Relaxed crystal structures

Sb2S3 (I-43d), relaxed in r2SCAN:
{"group": "I-43d", "cell": {"a": 10.784}, "sites": [["Sb", "16c", 0.0839, 0.0839, 0.0839], ["S", "24d", 0.2167, 0, 0.25]]}

Sb2Se3 (I-43d), relaxed in r2SCAN:
{"group": "I-43d", "cell": {"a": 11.245}, "sites": [["Sb", "16c", 0.0841, 0.0841, 0.0841], ["Se", "24d", 0.2217, 0, 0.25]]}
